Relaxed structures: Pnma SrIn2O4(001) on F-43m AlP(110)

2 cells of SrIn2O4(001) on 3 of AlP(110), with [010] along [1-1-2]; the film is strained by +2.2% and −3.7% in the plane and +0.6% along its normal. The learned potential PET-MAD placed the film on the substrate, for up to three pairs of terminations. DFT then relaxed up to 6 Å on each side of the interface, with the rest of the substrate held and the rest of the film rigid, and the same atoms of each slab alone.

The interface (30 Al, 32 In, 64 O, 30 P and 16 Sr atoms), relaxed in r2SCAN+rVV10:
172
Lattice="3.8633 5.4636 0 -7.7267 5.4636 0 0 0 56" pbc="T T F"
P -0.005 1.223 7.348
P -3.868 6.686 7.348
P -0.005 6.686 7.348
Al -1.936 2.326 7.955
Al -5.799 7.79 7.955
Al -1.936 7.79 7.955
Al -0.001 0.003 9.37
Al -3.864 5.466 9.37
Al -0.001 5.466 9.37
P -5.797 4.099 9.465
P -1.934 4.099 9.465
P 1.93 4.099 9.465
P 0 1.342 11.363
Al -1.93 2.717 11.402
P -3.863 6.806 11.363
P 0 6.806 11.363
Al -5.794 8.181 11.402
Al -1.93 8.181 11.402
Al 0 0 13.31
P -5.795 4.098 13.31
P -1.932 4.098 13.31
P 1.932 4.098 13.31
Al -3.863 5.464 13.31
Al 0 5.464 13.31
P 0 1.366 15.242
Al -1.932 2.732 15.242
Al 1.932 2.732 15.242
P -3.863 6.83 15.242
P 0 6.83 15.242
Al -1.932 8.195 15.242
Al 0 0 17.173
P -5.795 4.098 17.173
P -1.932 4.098 17.173
P 1.932 4.098 17.173
Al -3.863 5.464 17.173
Al 0 5.464 17.173
P 0 1.366 19.105
Al -1.932 2.732 19.105
Al 1.932 2.732 19.105
P -3.863 6.83 19.105
P 0 6.83 19.105
Al -1.932 8.195 19.105
P -1.951 4.09 21.014
P 1.942 4.108 21.044
Al -0.009 5.427 20.993
Al -3.88 5.465 21.037
P -1.94 9.565 21.047
Al 0.006 0.017 21.069
Al -1.931 2.681 22.896
P -0.03 6.818 22.896
Al -1.968 8.136 22.925
P 0.028 1.369 23.042
P -3.932 6.873 22.954
Al 1.896 2.859 23.052
Al -0.078 4.942 24.236
P -2.066 3.922 24.835
P -5.782 4.096 24.807
Al -3.83 5.486 24.822
Al -7.635 5.524 25.021
P 1.903 4.144 25.081
O -1.815 8.847 26.352
O -3.795 6.139 26.473
O -7.106 6.171 26.68
Sr 0.205 7.547 27.076
In 0.829 2.898 27.545
Sr -1.771 4.789 27.557
In -3.312 7.859 27.721
In -5.309 5.197 27.781
In 2.736 5.615 27.848
O -4.95 9.012 27.876
O -1.34 2.358 27.979
O 0.572 5.248 28.008
O -3.716 3.997 28.715
O -1.738 6.884 28.716
O -4.651 6.679 29.214
O -2.656 9.581 29.192
O 0.709 2.947 29.777
O 2.71 5.717 29.937
In -1.367 2.416 30.227
In 0.576 5.141 30.23
In -1.141 8.416 30.217
In -3.136 5.694 30.311
Sr -4.637 8.806 30.645
O -1.453 4.536 30.824
Sr -6.571 6.098 30.819
O 0.493 7.243 30.912
O -4.508 4.612 31.518
O -2.59 7.393 31.477
O -0.655 1.91 32.239
O 1.276 4.641 32.239
O -5.311 7.252 32.809
O -3.379 9.983 32.809
Sr -2.696 3.354 32.995
Sr -0.765 6.086 32.995
In 0.764 2.954 33.516
In -5.241 5.152 33.492
In 2.696 5.686 33.516
In -3.31 7.884 33.492
O -3.101 5.685 33.888
O -1.169 8.417 33.888
O -0.788 4.064 34.546
O 1.144 6.796 34.546
O 0.147 1.339 34.978
O 2.079 4.071 34.978
O -5.266 5.182 35.636
O -3.334 7.914 35.636
In -1.403 2.45 36.01
In 0.529 5.181 36.01
In -3.126 5.714 36.031
In -1.195 8.445 36.031
Sr -5.668 7.515 36.532
Sr -3.736 10.247 36.532
O -3.056 3.614 36.714
O -1.124 6.346 36.714
O 0.017 3.495 37.285
O 1.949 6.227 37.285
O -3.846 6.226 38.033
O -1.915 8.958 38.033
O -6.919 6.346 38.603
O -4.988 9.078 38.603
Sr -1.803 4.784 38.785
Sr 0.129 7.516 38.785
In 0.737 2.982 39.289
In -5.267 5.181 39.309
In 2.669 5.713 39.289
In -3.335 7.913 39.309
O -1.402 2.45 39.681
O 0.529 5.182 39.681
O -3.714 4.073 40.339
O -1.782 6.804 40.339
O -4.65 6.797 40.773
O -2.718 9.529 40.773
O 0.76 2.952 41.431
O 2.692 5.684 41.431
In -1.379 2.421 41.825
In 0.553 5.153 41.825
In -3.097 5.687 41.803
In -1.166 8.419 41.803
Sr -6.562 6.084 42.324
Sr -4.631 8.816 42.324
O -1.447 4.52 42.511
O 0.484 7.252 42.511
O -4.517 4.642 43.078
O -2.586 7.374 43.078
O -0.647 1.904 43.792
O 1.285 4.636 43.792
O -5.298 7.243 44.406
O -3.367 9.974 44.406
Sr -2.671 3.339 44.589
Sr -0.739 6.071 44.589
In 0.747 2.968 45.073
In -5.257 5.165 45.099
In 2.678 5.7 45.073
In -3.325 7.897 45.099
O -3.13 5.71 45.429
O -1.198 8.442 45.429
O -0.787 4.054 46.109
O 1.145 6.786 46.109
O 0.271 1.258 46.442
O 2.202 3.989 46.442
O -5.16 5.096 47.409
O -3.228 7.828 47.409
In -2.888 5.544 47.507
In -0.956 8.275 47.507
In -1.315 2.382 47.722
In 0.616 5.113 47.722
Sr -5.65 7.493 47.917
Sr -3.718 10.225 47.917
O -3.007 3.579 48.145
O -1.075 6.31 48.145
O 0.295 3.293 48.697
O 2.226 6.025 48.697

The strained slab of Pnma SrIn2O4(001) alone (32 In, 64 O and 16 Sr atoms), relaxed in r2SCAN+rVV10:
112
Lattice="3.8633 5.4636 0 -7.7267 5.4636 0 0 0 35.84" pbc="T T F"
O -3.611 6.032 6.883
O -1.679 8.763 6.883
O -6.906 6.312 7.435
O -4.974 9.044 7.435
Sr -1.826 4.769 7.655
Sr 0.105 7.501 7.655
In -5.217 5.118 7.871
In -3.285 7.85 7.871
In 0.935 2.816 8.071
In 2.867 5.548 8.071
O -1.334 2.372 8.175
O 0.598 5.104 8.175
O -3.626 3.993 9.136
O -1.694 6.724 9.136
O -4.685 6.79 9.469
O -2.753 9.522 9.469
O 0.706 2.978 10.147
O 2.637 5.71 10.147
In -1.421 2.433 10.488
In 0.511 5.165 10.488
In -3.146 5.702 10.509
In -1.214 8.434 10.509
Sr -6.568 6.073 11.002
Sr -4.636 8.805 11.002
O -1.465 4.513 11.172
O 0.467 7.245 11.172
O -4.541 4.639 11.78
O -2.61 7.371 11.78
O -0.685 1.912 12.5
O 1.246 4.644 12.5
O -5.341 7.254 13.07
O -3.409 9.986 13.07
Sr -2.726 3.356 13.255
Sr -0.795 6.088 13.255
In 0.734 2.957 13.776
In -5.272 5.155 13.753
In 2.666 5.689 13.776
In -3.34 7.886 13.753
O -3.131 5.687 14.149
O -1.199 8.419 14.149
O -0.818 4.067 14.807
O 1.114 6.799 14.807
O 0.117 1.341 15.239
O 2.049 4.073 15.239
O -5.296 5.184 15.897
O -3.364 7.916 15.897
In -1.433 2.452 16.27
In 0.499 5.184 16.27
In -3.156 5.716 16.292
In -1.225 8.448 16.292
Sr -5.698 7.518 16.793
Sr -3.766 10.249 16.793
O -3.086 3.617 16.975
O -1.155 6.348 16.975
O -0.013 3.497 17.546
O 1.919 6.229 17.546
O -3.876 6.228 18.294
O -1.945 8.96 18.294
O -6.949 6.349 18.864
O -5.018 9.081 18.864
Sr -1.833 4.787 19.046
Sr 0.099 7.518 19.046
In 0.707 2.984 19.55
In 2.639 5.716 19.55
In -5.297 5.183 19.57
In -3.365 7.915 19.57
O -1.433 2.452 19.942
O 0.499 5.184 19.942
O -3.744 4.075 20.6
O -1.812 6.807 20.6
O -4.68 6.799 21.034
O -2.748 9.531 21.034
O 0.73 2.955 21.692
O 2.662 5.686 21.692
In -1.409 2.424 22.086
In 0.523 5.155 22.086
In -3.128 5.69 22.064
In -1.196 8.421 22.064
Sr -6.593 6.087 22.585
Sr -4.661 8.818 22.585
O -1.478 4.522 22.771
O 0.454 7.254 22.771
O -4.547 4.645 23.339
O -2.616 7.377 23.339
O -0.677 1.906 24.053
O 1.255 4.638 24.053
O -5.329 7.245 24.667
O -3.397 9.977 24.667
Sr -2.701 3.341 24.85
Sr -0.769 6.073 24.85
In 0.717 2.971 25.334
In 2.648 5.702 25.334
In -5.287 5.168 25.36
In -3.355 7.899 25.36
O -3.16 5.713 25.69
O -1.228 8.445 25.69
O -0.817 4.056 26.37
O 1.115 6.788 26.37
O 0.24 1.26 26.703
O 2.172 3.992 26.703
O -5.19 5.099 27.67
O -3.258 7.831 27.67
In -2.918 5.546 27.768
In -0.987 8.278 27.768
In -1.345 2.384 27.983
In 0.586 5.116 27.983
Sr -5.68 7.495 28.178
Sr -3.748 10.227 28.178
O -3.037 3.581 28.406
O -1.105 6.313 28.406
O 0.265 3.296 28.958
O 2.196 6.027 28.958
